Relaxed crystal structures

CdNiPt2O6 (Cmmm), relaxed in r2SCAN:
{"group": "Cmmm", "cell": {"a": 7.077, "b": 9.977, "c": 3.164}, "sites": [["Cd", "2a", 0, 0, 0], ["Ni", "2b", 0.5, 0, 0], ["Pt", "4f", 0.25, 0.25, 0.5], ["O", "4j", 0, 0.1588, 0.5], ["O", "8p", 0.1932, 0.373, 0]]}

CoMnPt2O6 (Cmmm), relaxed in r2SCAN:
{"group": "Cmmm", "cell": {"a": 6.923, "b": 9.83, "c": 3.172}, "sites": [["Mn", "2a", 0, 0, 0], ["Co", "2b", 0.5, 0, 0], ["Pt", "4f", 0.25, 0.25, 0.5], ["O", "4j", 0, 0.1433, 0.5], ["O", "8p", 0.1985, 0.3746, 0]]}

MnPtGe2O6 (Cmmm), relaxed in r2SCAN:
{"group": "Cmmm", "cell": {"a": 7.123, "b": 9.961, "c": 2.949}, "sites": [["Mn", "2a", 0, 0, 0], ["Pt", "2b", 0.5, 0, 0], ["Ge", "4f", 0.25, 0.25, 0.5], ["O", "4j", 0, 0.1741, 0.5], ["O", "8p", 0.208, 0.368, 0]]}

PtHf2MoO6 (Cmmm), relaxed in r2SCAN:
{"group": "Cmmm", "cell": {"a": 7.704, "b": 10.03, "c": 3.249}, "sites": [["Mo", "2a", 0, 0, 0], ["Pt", "2b", 0.5, 0, 0], ["Hf", "4f", 0.25, 0.25, 0.5], ["O", "4j", 0, 0.1597, 0.5], ["O", "8p", 0.1973, 0.3714, 0]]}

NiPdPt2O6 (Cmmm), relaxed in r2SCAN:
{"group": "Cmmm", "cell": {"a": 7.121, "b": 9.896, "c": 3.14}, "sites": [["Ni", "2a", 0, 0, 0], ["Pd", "2b", 0.5, 0, 0], ["Pt", "4f", 0.25, 0.25, 0.5], ["O", "4j", 0, 0.1461, 0.5], ["O", "8p", 0.2105, 0.3725, 0]]}
